Relaxed structures from a DFT study of the 1/2⟨111⟩ screw dislocation in V (Im-3m)

They can include metastable forms and reference structures, such as a clean host or a free molecule. Learned potentials proposed many of the starting structures, and made any amorphous part.

A clean dipole's atoms and cell (V231), relaxed in PBEsol:
231
Lattice="25.343 -23.0785 1.2803 25.343 23.0785 -1.2803 0 0 2.5634" pbc="T T T"
V 26.065 19.976 -0.955
V 35.626 11.539 -0.572
V 13.928 11.536 -0.517
V 32.091 9.397 -0.366
V 32.088 13.677 -0.367
V 17.649 5.37 -0.258
V 17.635 9.48 -0.336
V 17.633 13.591 -0.333
V 28.542 7.277 -0.208
V 21.322 7.392 -0.202
V 24.964 9.436 -0.18
V 21.321 11.535 -0.225
V 28.551 11.536 -0.229
V 24.962 13.635 -0.178
V 21.32 15.679 -0.198
V 28.538 15.796 -0.208
V 28.479 3.041 -0.126
V 21.246 3.22 -0.108
V 8.979 3.304 -0.072
V 41.532 5.121 -0.126
V 24.922 5.231 -0.141
V 24.917 17.843 -0.138
V 28.473 20.035 -0.126
V 24.786 1.031 -0.036
V 17.547 1.218 -0.042
V 24.783 22.045 -0.035
V 37.994 3.026 0.056
V 37.994 7.293 0.131
V 8.996 7.408 0.057
V 37.989 11.54 0.143
V 31.872 -3.313 0.204
V 17.394 -2.997 0.18
V 35.582 -1.226 0.211
V 13.886 -0.893 0.206
V 44.178 -3.283 0.295
V 12.714 5.332 0.308
V 12.697 9.464 0.278
V 13.815 -5.147 0.441
V 40.478 -1.243 0.373
V 47.713 -1.096 0.395
V 4.266 -0.91 0.359
V 34.46 5.146 0.411
V 34.447 9.408 0.356
V 34.443 13.668 0.354
V 35.561 -5.335 0.545
V 44.008 0.91 0.491
V 7.797 1.242 0.479
V 16.408 7.423 0.493
V 16.396 11.536 0.458
V 30.913 11.536 0.538
V 35.578 -9.468 0.575
V 34.39 0.891 0.644
V 12.695 1.222 0.642
V 4.096 3.283 0.556
V 16.404 3.31 0.649
V 43.908 5.137 0.632
V 30.913 7.256 0.567
V 20.097 9.472 0.605
V 20.096 13.599 0.607
V 30.906 15.818 0.566
V 10.279 -7.293 0.721
V 30.882 2.995 0.673
V 40.353 2.996 0.717
V 27.325 5.177 0.697
V 20.088 5.336 0.668
V 23.748 7.354 0.684
V 27.361 9.415 0.656
V 23.756 11.536 0.667
V 27.358 13.657 0.657
V 23.745 15.717 0.687
V 20.086 17.736 0.673
V 27.319 17.897 0.699
V 39.279 -7.411 0.795
V 10.28 -3.027 0.795
V 27.201 0.97 0.809
V 19.957 1.155 0.818
V 23.657 3.16 0.758
V 7.742 5.366 0.793
V 40.351 7.266 0.838
V 23.654 19.914 0.761
V 39.296 -3.307 0.923
V 30.73 -1.22 0.894
V 23.491 -1.034 0.889
V 26.954 -15.68 1.05
V 23.311 -13.636 1.03
V 23.31 -9.437 1.032
V 42.991 -5.377 1.028
V 23.354 -5.233 0.993
V 6.741 -5.121 0.976
V 27.03 -3.222 0.96
V 19.797 -3.043 0.978
V 16.253 -0.863 0.963
V 30.626 -17.703 1.103
V 19.735 -15.796 1.058
V 19.723 -11.537 1.081
V 26.954 -11.537 1.077
V 26.953 -7.394 1.055
V 19.732 -7.278 1.06
V 30.626 -5.373 1.111
V 36.813 0.896 1.072
V 11.465 3.319 1.063
V 36.814 5.166 1.07
V 11.467 7.391 1.065
V 36.81 9.418 1.068
V 16.185 -13.677 1.218
V 30.641 -13.593 1.186
V 30.64 -9.483 1.189
V 16.182 -9.397 1.218
V 16.183 -5.12 1.155
V 34.325 -3.303 1.216
V 46.588 -3.225 1.177
V 42.892 -1.223 1.244
V 6.672 -0.86 1.166
V 34.338 -7.408 1.344
V 12.641 -3.028 1.33
V 46.42 0.972 1.325
V 2.973 1.158 1.313
V 15.191 5.36 1.335
V 33.272 7.263 1.299
V 15.164 9.474 1.26
V 33.268 11.537 1.27
V 15.163 13.597 1.263
V 33.265 15.812 1.296
V 34.347 -11.539 1.369
V 12.643 -7.292 1.407
V 33.274 2.995 1.421
V 18.874 7.42 1.444
V 29.734 9.399 1.447
V 18.864 11.536 1.413
V 29.731 13.673 1.447
V 18.872 15.652 1.449
V 39.237 0.89 1.497
V 10.234 1.227 1.489
V 42.743 2.997 1.463
V 6.527 3.315 1.479
V 29.715 5.133 1.501
V 26.155 7.314 1.538
V 22.542 9.456 1.511
V 26.167 11.536 1.522
V 22.541 13.615 1.513
V 26.151 15.759 1.54
V 29.708 17.941 1.501
V 38.039 -9.47 1.562
V 38.057 -5.337 1.596
V 29.615 0.91 1.645
V 15.13 1.238 1.649
V 26.07 3.099 1.607
V 18.835 3.278 1.573
V 22.51 5.286 1.559
V 22.507 17.787 1.563
V 25.903 -21.982 1.735
V 9.106 -5.148 1.687
V 25.905 -1.095 1.74
V 22.371 1.093 1.676
V 39.166 5.147 1.728
V 22.209 -19.976 1.805
V 41.749 -7.43 1.779
V 29.441 -3.28 1.843
V 22.206 -3.101 1.809
V 33.146 -1.241 1.767
V 18.662 -0.912 1.771
V 10.218 5.334 1.819
V 39.172 9.411 1.781
V 25.767 -17.787 1.851
V 22.122 -15.759 1.874
V 25.733 -13.616 1.902
V 22.107 -11.537 1.894
V 25.732 -9.458 1.905
V 22.12 -7.315 1.878
V 25.766 -5.288 1.857
V 18.56 -5.135 1.915
V 41.748 -3.316 1.936
V 38.042 -1.229 1.928
V 9.037 -0.891 1.917
V 29.402 -15.653 1.966
V 18.542 -13.673 1.967
V 29.411 -11.537 2.003
V 18.539 -9.4 1.968
V 29.401 -7.422 1.972
V 5.53 -2.997 1.95
V 15.001 -2.996 1.994
V 35.63 7.292 2.008
V 15.005 -11.537 2.145
V 15.002 -7.264 2.116
V 33.084 -5.364 2.081
V 45.301 -1.158 2.101
V 1.853 -0.971 2.088
V 35.634 3.026 2.085
V 13.937 7.404 2.072
V 33.112 -13.6 2.153
V 33.111 -9.477 2.156
V 41.602 0.86 2.248
V 48.834 1.033 2.169
V 5.382 1.222 2.17
V 13.951 3.3 2.2
V 36.809 -11.541 2.348
V 11.463 -9.418 2.347
V 11.46 -5.167 2.345
V 11.461 -0.898 2.344
V 45.144 3.044 2.259
V 32.092 5.119 2.261
V 36.808 -7.395 2.351
V 36.811 -3.322 2.352
V 32.023 0.861 2.453
V 40.533 -5.368 2.622
V 28.32 -1.157 2.598
V 21.075 -0.972 2.607
V 24.619 -19.914 2.653
V 20.954 -17.897 2.715
V 28.189 -17.737 2.741
V 24.528 -15.718 2.728
V 24.518 -11.537 2.749
V 24.527 -7.356 2.732
V 28.188 -5.338 2.748
V 20.951 -5.179 2.719
V 24.619 -3.162 2.658
V 7.921 -2.996 2.697
V 17.366 -15.817 2.848
V 20.915 -13.657 2.758
V 28.178 -13.6 2.808
V 28.177 -9.474 2.811
V 20.913 -9.416 2.76
V 17.362 -7.257 2.849
V 31.869 -15.65 2.916
V 17.36 -11.537 2.877
V 31.868 -7.426 2.923
V 31.879 -11.538 2.958
V 35.579 -13.612 3.134
V 13.826 -9.408 3.059
V 27.029 -19.853 3.517
V 23.356 -17.843 3.552

A clean dipole's atoms and cell (V231), relaxed in PBEsol:
231
Lattice="25.348 -23.0742 1.2339 25.348 23.0742 -1.234 0 0 2.5634" pbc="T T T"
V 24.941 19.91 -0.903
V 12.748 11.536 -0.613
V 16.447 9.475 -0.424
V 34.555 11.534 -0.41
V 16.446 13.598 -0.414
V 20.148 11.536 -0.267
V 30.999 5.132 -0.19
V 20.157 7.421 -0.244
V 31.02 9.397 -0.236
V 23.827 9.455 -0.172
V 27.453 11.534 -0.158
V 23.826 13.613 -0.162
V 31.019 13.67 -0.229
V 20.157 15.651 -0.223
V 16.416 1.24 -0.054
V 27.353 3.099 -0.09
V 20.119 3.279 -0.125
V 23.793 5.286 -0.134
V 27.439 7.313 -0.15
V 27.438 15.756 -0.132
V 23.793 17.783 -0.104
V 27.353 19.972 -0.055
V 23.655 1.093 -0.027
V 40.452 5.146 0.035
V 19.946 -0.911 0.062
V 11.501 5.333 0.128
V 43.035 -3.314 0.225
V 6.815 -2.997 0.239
V 39.325 -1.228 0.22
V 10.323 -0.892 0.211
V 11.518 9.465 0.17
V 16.287 -2.995 0.281
V 36.916 7.289 0.319
V 36.914 11.536 0.31
V 16.287 -7.263 0.395
V 34.37 -5.365 0.364
V 46.59 -1.159 0.396
V 3.136 -0.972 0.382
V 36.918 3.025 0.389
V 15.22 7.407 0.385
V 15.211 11.537 0.366
V 42.888 0.859 0.547
V 6.665 1.221 0.468
V 15.236 3.302 0.503
V 33.378 9.395 0.513
V 18.918 9.481 0.543
V 33.376 13.674 0.52
V 12.747 -9.417 0.623
V 38.095 -7.393 0.63
V 12.746 -5.167 0.628
V 38.094 -3.321 0.638
V 12.749 -0.897 0.634
V 46.432 3.042 0.563
V 33.376 5.117 0.57
V 18.933 5.372 0.612
V 18.918 13.591 0.554
V 29.763 3.04 0.742
V 42.819 5.119 0.746
V 26.205 5.23 0.73
V 6.565 5.373 0.694
V 29.827 7.275 0.668
V 22.606 7.392 0.673
V 26.249 9.435 0.7
V 22.605 11.535 0.659
V 29.837 11.534 0.655
V 26.249 13.633 0.71
V 22.605 15.677 0.694
V 29.826 15.793 0.684
V 33.307 0.86 0.753
V 26.069 1.031 0.825
V 18.831 1.219 0.818
V 22.53 3.221 0.758
V 10.264 3.303 0.796
V 26.205 17.839 0.758
V 22.53 19.849 0.797
V 9.206 -7.266 0.857
V 41.821 -5.364 0.905
V 25.904 -3.162 0.946
V 29.604 -1.158 0.892
V 22.36 -0.972 0.899
V 39.278 3.025 0.924
V 10.278 7.406 0.933
V 26.069 22.041 0.869
V 22.237 -17.895 0.976
V 29.474 -17.736 1.002
V 25.813 -15.717 0.992
V 22.199 -13.656 1.026
V 25.803 -11.536 1.019
V 22.198 -9.416 1.034
V 25.812 -7.356 1.01
V 29.474 -5.339 1.032
V 22.236 -5.178 1.001
V 9.206 -2.996 0.986
V 18.679 -2.997 1.029
V 39.281 7.291 1.005
V 18.649 -15.816 1.113
V 29.464 -13.6 1.076
V 18.644 -11.536 1.148
V 29.464 -9.474 1.086
V 18.647 -7.257 1.127
V 5.649 -5.137 1.067
V 33.156 -3.313 1.055
V 45.466 -3.282 1.148
V 36.864 -1.226 1.067
V 15.171 -0.891 1.062
V 33.155 -15.649 1.182
V 33.165 -11.538 1.23
V 33.154 -7.426 1.202
V 41.763 -1.242 1.229
V 5.549 -0.91 1.217
V 13.998 5.333 1.18
V 35.734 9.405 1.235
V 13.98 9.465 1.158
V 15.112 -13.666 1.329
V 15.11 -9.407 1.335
V 15.1 -5.146 1.287
V 49.004 -1.096 1.253
V 1.841 1.095 1.317
V 9.082 1.24 1.341
V 35.744 5.144 1.283
V 17.68 11.537 1.341
V 36.865 -9.466 1.413
V 36.847 -5.335 1.391
V 45.296 0.909 1.353
V 5.379 3.281 1.422
V 32.197 7.254 1.443
V 17.691 7.425 1.369
V 32.2 11.534 1.422
V 17.69 15.648 1.389
V 35.673 0.889 1.508
V 13.981 1.225 1.502
V 32.165 2.995 1.54
V 17.689 3.312 1.514
V 21.371 5.337 1.538
V 28.646 9.414 1.536
V 21.381 9.472 1.484
V 21.381 13.598 1.495
V 28.645 13.655 1.544
V 32.195 15.814 1.457
V 40.567 -7.407 1.638
V 11.564 -7.293 1.564
V 11.566 -3.027 1.646
V 41.638 2.995 1.584
V 24.94 3.16 1.624
V 28.608 5.176 1.569
V 25.032 7.354 1.56
V 25.041 11.534 1.551
V 25.032 15.715 1.578
V 21.371 17.734 1.569
V 28.607 17.893 1.594
V 24.776 -22.042 1.701
V 24.775 -1.034 1.744
V 28.485 0.97 1.67
V 21.241 1.155 1.678
V 9.025 5.363 1.665
V 41.638 7.264 1.713
V 28.315 -19.851 1.773
V 24.64 -17.841 1.812
V 24.639 -5.233 1.839
V 8.026 -5.121 1.824
V 40.581 -3.304 1.774
V 28.315 -3.223 1.812
V 21.082 -3.043 1.828
V 32.013 -1.221 1.752
V 17.538 -0.862 1.817
V 21.019 -15.795 1.886
V 28.239 -15.679 1.877
V 24.596 -13.635 1.86
V 21.007 -11.536 1.915
V 28.239 -11.536 1.911
V 24.596 -9.437 1.87
V 28.239 -7.394 1.897
V 21.017 -7.278 1.902
V 44.28 -5.374 1.876
V 38.096 0.895 1.936
V 12.751 3.32 1.932
V 38.099 5.165 1.942
V 12.749 7.391 1.941
V 38.097 9.415 1.947
V 17.468 -13.676 2.05
V 31.927 -13.593 2.017
V 31.927 -9.483 2.027
V 31.912 -5.374 1.958
V 17.468 -5.119 2
V 4.413 -3.043 2.007
V 7.957 -0.861 2.022
V 17.466 -9.397 2.056
V 35.609 -3.304 2.067
V 44.18 -1.223 2.102
V 35.634 -11.538 2.205
V 35.625 -7.408 2.186
V 13.927 -3.027 2.18
V 47.709 0.97 2.188
V 4.255 1.157 2.174
V 16.475 5.363 2.206
V 34.557 7.261 2.175
V 13.93 -11.538 2.259
V 13.929 -7.291 2.25
V 34.557 2.993 2.289
V 44.03 2.995 2.33
V 7.81 3.312 2.346
V 39.327 -9.466 2.401
V 39.344 -5.335 2.442
V 40.522 0.89 2.359
V 11.52 1.226 2.35
V 10.384 -9.41 2.474
V 10.392 -5.147 2.534
V 30.898 0.909 2.507
V 23.492 -19.974 2.625
V 34.429 -1.242 2.624
V 27.189 -1.095 2.597
V 19.848 -17.939 2.737
V 27.051 -17.785 2.674
V 23.406 -15.758 2.702
V 27.018 -13.615 2.733
V 23.392 -11.536 2.728
V 27.018 -9.457 2.743
V 23.405 -7.315 2.72
V 27.051 -5.288 2.704
V 30.726 -3.281 2.695
V 23.491 -3.101 2.659
V 30.688 -15.652 2.794
V 19.825 -13.672 2.798
V 30.697 -11.537 2.837
V 19.824 -9.399 2.806
V 30.687 -7.423 2.814
V 19.845 -5.135 2.76
V 34.399 -13.599 2.985
V 16.289 -11.537 2.98
V 34.398 -9.477 2.995
V 25.904 -19.912 3.473
